Relaxed structures: Fm-3m LiF(100) on Pnnm RuP2(101)

9 cells of LiF(100) on 2 of RuP2(101), with [01-1] along [11-1]; the film is strained by −1.0% and −1.4% in the plane and +1.0% along its normal. The learned potential PET-MAD placed the film on the substrate, for up to three pairs of terminations. DFT then relaxed up to 6 Å on each side of the interface, with the rest of the substrate held and the rest of the film rigid, and the same atoms of each slab alone.

The interface (81 F, 81 Li, 72 P and 36 Ru atoms), relaxed in r2SCAN+rVV10:
270
Lattice="5.8654 5.8914 0 -5.8654 5.8914 0 0 0 53.76" pbc="T T F"
P -1.045 3.719 7.169
P -3.979 5.123 7.163
P 1.887 5.123 7.163
P -1.045 9.611 7.169
Ru 2.664 3.01 7.573
Ru -0.266 5.83 7.572
Ru 5.599 5.83 7.572
Ru 2.664 8.901 7.573
P 0.466 2.193 7.681
P -2.465 6.647 7.679
P 3.4 6.647 7.679
P 0.467 8.085 7.681
P -2.476 3.682 9.573
P 3.39 3.682 9.573
P 0.46 5.158 9.573
P 0.459 11.049 9.573
Ru 1.174 2.941 9.999
Ru -1.756 5.899 9.998
Ru 4.109 5.899 9.998
Ru 1.174 8.832 9.999
P -1.023 2.196 10.373
P -3.952 6.642 10.372
P 1.914 6.642 10.372
P -1.023 8.088 10.373
P 1.951 3.69 12.07
P -0.981 5.147 12.07
P 4.884 5.147 12.07
P 1.951 9.581 12.07
Ru -0.261 2.946 12.477
Ru -3.193 5.891 12.477
Ru 2.672 5.891 12.477
Ru -0.261 8.837 12.477
P 0.46 0.744 12.885
P 0.46 6.636 12.885
P -2.473 8.093 12.885
P 3.392 8.093 12.885
P 0.528 3.69 14.584
P -2.404 5.147 14.584
P 3.461 5.147 14.584
P 0.528 9.581 14.584
Ru -1.684 2.946 14.992
Ru -4.616 5.891 14.992
Ru 1.249 5.891 14.992
Ru -1.684 8.837 14.992
P 1.97 2.202 15.399
P -0.963 6.636 15.399
P 4.902 6.636 15.399
P 1.969 8.093 15.399
P -0.894 3.69 17.098
P -3.827 5.147 17.098
P 2.038 5.147 17.098
P -0.894 9.581 17.098
Ru 2.759 2.946 17.506
Ru -0.174 5.891 17.506
Ru 5.692 5.891 17.506
Ru 2.759 8.837 17.506
P 0.547 2.201 17.913
P -2.386 6.636 17.913
P 3.479 6.636 17.913
P 0.547 8.093 17.913
P -2.317 3.69 19.612
P 3.548 3.69 19.612
P 0.615 5.147 19.612
P 0.615 11.039 19.612
Ru 1.336 2.946 20.02
Ru -1.597 5.891 20.02
Ru 4.269 5.891 20.02
Ru 1.336 8.837 20.02
P -0.876 2.202 20.428
P -3.809 6.636 20.428
P 2.056 6.636 20.428
P -0.876 8.093 20.428
P 2.125 3.69 22.126
P -0.807 5.147 22.126
P 5.058 5.147 22.126
P 2.125 9.581 22.126
Ru -0.087 2.946 22.534
Ru -3.02 5.891 22.534
Ru 2.846 5.891 22.534
Ru -0.087 8.837 22.534
P 0.634 0.744 22.942
P 0.634 6.636 22.942
P -2.299 8.093 22.942
P 3.566 8.093 22.942
P 0.693 3.693 24.63
P -2.237 5.145 24.636
P 3.628 5.147 24.633
P 0.697 9.583 24.636
Ru -4.432 5.876 25.041
Ru 1.432 5.878 25.046
Ru -1.501 8.851 25.037
Ru -1.504 2.955 25.057
P 2.136 2.192 25.422
P -0.797 6.644 25.426
P 5.072 6.641 25.435
P 2.137 8.087 25.459
P -0.864 3.703 27.291
P -3.802 5.109 27.305
P 2.064 5.114 27.285
P -0.87 9.596 27.278
Ru 2.791 2.88 27.462
Ru 5.731 5.945 27.478
Ru -0.143 5.952 27.476
Ru 2.795 8.763 27.525
P 0.641 2.157 27.816
P 3.578 6.627 27.842
P -2.293 6.655 27.813
P 0.623 8.046 27.813
F 2.862 8.83 30.665
Li 0.9 0.964 30.826
Li -1.052 2.93 30.812
F 0.902 2.935 30.792
Li -3.008 4.9 30.797
F -1.05 4.893 30.771
Li 0.91 4.892 30.819
F 2.858 4.89 30.771
Li 4.805 4.899 30.799
F -3.013 6.856 30.797
Li -1.045 6.86 30.806
F 0.903 6.85 30.8
Li 2.853 6.875 30.806
F 4.82 6.865 30.825
F -1.055 8.82 30.769
Li 0.909 8.833 30.816
F 0.898 10.791 30.761
Li 2.857 2.926 30.86
F 0.904 0.965 32.807
F -1.065 2.936 32.792
Li 0.896 2.93 32.792
F 2.858 2.93 32.801
F -3.011 4.881 32.783
Li -1.051 4.898 32.776
F 0.903 4.891 32.802
Li 2.859 4.9 32.782
F 4.811 4.888 32.799
Li -3.007 6.851 32.79
F -1.054 6.857 32.8
Li 0.9 6.854 32.784
F 2.855 6.871 32.788
Li 4.813 6.855 32.787
Li -1.049 8.821 32.782
F 0.913 8.825 32.779
Li 2.86 8.825 32.811
Li 0.897 10.79 32.777
Li 0.9 0.963 34.793
Li -1.054 2.93 34.793
F 0.898 2.928 34.796
Li 2.857 2.929 34.792
Li -3.01 4.893 34.792
F -1.057 4.892 34.795
Li 0.9 4.893 34.791
F 2.856 4.895 34.794
Li 4.811 4.891 34.79
F -3.009 6.853 34.795
Li -1.054 6.854 34.791
F 0.902 6.858 34.793
Li 2.855 6.855 34.794
F 4.809 6.857 34.794
F -1.051 8.819 34.794
Li 0.898 8.821 34.794
F 2.855 8.82 34.794
F 0.902 10.781 34.794
F 0.899 0.962 36.798
F -1.056 2.926 36.798
Li 0.899 2.926 36.798
F 2.855 2.926 36.798
F -3.011 4.89 36.798
Li -1.056 4.89 36.798
F 0.899 4.89 36.798
Li 2.855 4.89 36.798
F 4.81 4.89 36.798
Li -3.011 6.854 36.798
F -1.056 6.854 36.798
Li 0.899 6.854 36.798
F 2.855 6.854 36.798
Li 4.81 6.854 36.798
Li -1.056 8.818 36.798
F 0.9 8.818 36.798
Li 2.855 8.818 36.798
Li 0.9 10.781 36.798
Li 0.899 0.962 38.802
Li -1.056 2.926 38.802
F 0.899 2.926 38.802
Li 2.855 2.926 38.802
Li -3.011 4.89 38.802
F -1.056 4.89 38.802
Li 0.899 4.89 38.802
F 2.855 4.89 38.802
Li 4.81 4.89 38.802
F -3.011 6.854 38.802
Li -1.056 6.854 38.802
F 0.899 6.854 38.802
Li 2.855 6.854 38.802
F 4.81 6.854 38.802
F -1.056 8.818 38.802
Li 0.9 8.818 38.802
F 2.855 8.818 38.802
F 0.9 10.781 38.802
F 0.899 0.962 40.806
F -1.056 2.926 40.806
Li 0.899 2.926 40.806
F 2.855 2.926 40.806
F -3.011 4.89 40.806
Li -1.056 4.89 40.806
F 0.899 4.89 40.806
Li 2.855 4.89 40.806
F 4.81 4.89 40.806
Li -3.011 6.854 40.806
F -1.056 6.854 40.806
Li 0.899 6.854 40.806
F 2.855 6.854 40.806
Li 4.81 6.854 40.806
Li -1.056 8.818 40.806
F 0.9 8.818 40.806
Li 2.855 8.818 40.806
Li 0.9 10.781 40.806
Li 0.899 0.962 42.81
Li -1.056 2.926 42.81
F 0.899 2.926 42.81
Li 2.855 2.926 42.81
Li -3.011 4.89 42.81
F -1.056 4.89 42.81
Li 0.899 4.89 42.81
F 2.855 4.89 42.81
Li 4.81 4.89 42.81
F -3.011 6.854 42.81
Li -1.056 6.854 42.81
F 0.899 6.854 42.81
Li 2.855 6.854 42.81
F 4.81 6.854 42.81
F -1.056 8.818 42.81
Li 0.9 8.818 42.81
F 2.855 8.818 42.81
F 0.9 10.781 42.81
F 0.901 0.962 44.816
F -1.054 2.926 44.816
Li 0.903 2.927 44.825
F 2.857 2.926 44.816
F -3.009 4.89 44.816
Li -1.052 4.89 44.825
F 0.901 4.89 44.816
Li 2.859 4.89 44.825
F 4.812 4.89 44.816
Li -3.007 6.854 44.825
F -1.054 6.854 44.816
Li 0.903 6.854 44.825
F 2.857 6.854 44.816
Li 4.814 6.854 44.825
Li -1.052 8.818 44.825
F 0.902 8.818 44.816
Li 2.859 8.818 44.825
Li 0.903 10.782 44.825
Li 0.903 0.961 46.775
Li -1.052 2.924 46.775
Li 2.858 2.924 46.775
Li -3.008 4.888 46.775
Li 0.903 4.888 46.775
Li 4.813 4.888 46.775
Li -1.052 6.852 46.775
Li 2.858 6.852 46.775
Li 0.903 8.816 46.775
F 0.902 2.926 46.858
F -1.053 4.89 46.858
F 2.857 4.89 46.858
F -3.008 6.854 46.858
F 0.902 6.854 46.858
F 4.813 6.854 46.858
F -1.053 8.818 46.858
F 2.857 8.818 46.858
F 0.902 10.782 46.858

The strained slab of Fm-3m LiF(100) alone (81 F and 81 Li atoms), relaxed in r2SCAN+rVV10:
162
Lattice="5.8654 5.8914 0 -5.8654 5.8914 0 0 0 30.24" pbc="T T F"
Li 0.884 0.914 7.135
Li -1.072 2.878 7.136
F 0.884 2.878 7.077
Li 2.839 2.877 7.135
Li -3.027 4.841 7.136
F -1.071 4.842 7.077
Li 0.885 4.841 7.136
F 2.839 4.842 7.077
Li 4.793 4.841 7.136
F -3.027 6.806 7.077
Li -1.071 6.806 7.135
F 0.884 6.806 7.077
Li 2.839 6.806 7.136
F 4.794 6.806 7.077
F -1.072 8.77 7.077
Li 0.884 8.77 7.136
F 2.838 8.77 7.077
F 0.883 10.734 7.077
F 0.883 0.915 9.106
F -1.072 2.879 9.106
Li 0.883 2.879 9.095
F 2.838 2.879 9.106
F -3.027 4.843 9.106
Li -1.072 4.843 9.094
F 0.883 4.843 9.106
Li 2.838 4.842 9.095
F 4.793 4.843 9.106
Li -3.027 6.806 9.094
F -1.072 6.807 9.106
Li 0.883 6.806 9.093
F 2.838 6.807 9.106
Li 4.793 6.806 9.093
Li -1.073 8.77 9.094
F 0.883 8.77 9.106
Li 2.838 8.77 9.098
Li 0.883 10.734 9.094
Li 0.882 0.915 11.111
Li -1.073 2.879 11.112
F 0.882 2.879 11.111
Li 2.837 2.879 11.112
Li -3.028 4.844 11.112
F -1.073 4.843 11.111
Li 0.882 4.843 11.111
F 2.837 4.843 11.111
Li 4.792 4.843 11.111
F -3.028 6.807 11.111
Li -1.073 6.806 11.111
F 0.882 6.807 11.111
Li 2.837 6.806 11.111
F 4.793 6.807 11.111
F -1.073 8.771 11.111
Li 0.881 8.77 11.112
F 2.837 8.771 11.111
F 0.882 10.735 11.111
F 0.881 0.916 13.118
F -1.074 2.88 13.118
Li 0.881 2.88 13.118
F 2.836 2.88 13.118
F -3.029 4.844 13.118
Li -1.074 4.844 13.118
F 0.881 4.844 13.118
Li 2.836 4.844 13.118
F 4.792 4.844 13.118
Li -3.029 6.808 13.118
F -1.074 6.808 13.118
Li 0.881 6.808 13.118
F 2.836 6.808 13.118
Li 4.792 6.808 13.118
Li -1.074 8.771 13.118
F 0.881 8.771 13.118
Li 2.836 8.771 13.118
Li 0.881 10.735 13.118
Li 0.881 0.916 15.122
Li -1.074 2.88 15.122
F 0.881 2.88 15.122
Li 2.836 2.88 15.122
Li -3.029 4.844 15.122
F -1.074 4.844 15.122
Li 0.881 4.844 15.122
F 2.836 4.844 15.122
Li 4.792 4.844 15.122
F -3.029 6.808 15.122
Li -1.074 6.808 15.122
F 0.881 6.808 15.122
Li 2.836 6.808 15.122
F 4.792 6.808 15.122
F -1.074 8.771 15.122
Li 0.881 8.771 15.122
F 2.836 8.771 15.122
F 0.881 10.735 15.122
F 0.881 0.916 17.125
F -1.074 2.88 17.125
Li 0.881 2.88 17.125
F 2.836 2.88 17.125
F -3.029 4.844 17.125
Li -1.074 4.844 17.125
F 0.881 4.844 17.125
Li 2.836 4.844 17.125
F 4.792 4.844 17.125
Li -3.029 6.808 17.125
F -1.074 6.808 17.125
Li 0.881 6.808 17.125
F 2.836 6.808 17.125
Li 4.792 6.808 17.125
Li -1.074 8.771 17.125
F 0.881 8.771 17.125
Li 2.836 8.771 17.125
Li 0.881 10.735 17.125
Li 0.881 0.916 19.129
Li -1.074 2.88 19.129
F 0.881 2.88 19.129
Li 2.836 2.88 19.129
Li -3.029 4.844 19.129
F -1.074 4.844 19.129
Li 0.881 4.844 19.129
F 2.836 4.844 19.129
Li 4.792 4.844 19.129
F -3.029 6.808 19.129
Li -1.074 6.808 19.129
F 0.881 6.808 19.129
Li 2.836 6.808 19.129
F 4.792 6.808 19.129
F -1.074 8.771 19.129
Li 0.881 8.771 19.129
F 2.836 8.771 19.129
F 0.881 10.735 19.129
F 0.883 0.916 21.136
F -1.072 2.88 21.136
Li 0.885 2.881 21.145
F 2.838 2.88 21.136
F -3.027 4.844 21.136
Li -1.07 4.844 21.145
F 0.883 4.844 21.136
Li 2.84 4.844 21.145
F 4.794 4.844 21.136
Li -3.025 6.808 21.145
F -1.072 6.808 21.136
Li 0.885 6.808 21.145
F 2.838 6.808 21.136
Li 4.796 6.808 21.145
Li -1.07 8.772 21.145
F 0.883 8.771 21.136
Li 2.84 8.772 21.145
Li 0.885 10.736 21.145
Li 0.884 0.915 23.095
Li -1.071 2.878 23.095
Li 2.84 2.878 23.095
Li -3.026 4.842 23.095
Li 0.884 4.842 23.095
Li 4.795 4.842 23.095
Li -1.071 6.806 23.095
Li 2.84 6.806 23.095
Li 0.885 8.77 23.095
F 0.884 2.881 23.177
F -1.071 4.844 23.177
F 2.839 4.844 23.177
F -3.026 6.808 23.177
F 0.884 6.808 23.177
F 4.794 6.808 23.177
F -1.071 8.772 23.177
F 2.839 8.772 23.177
F 0.884 10.736 23.177
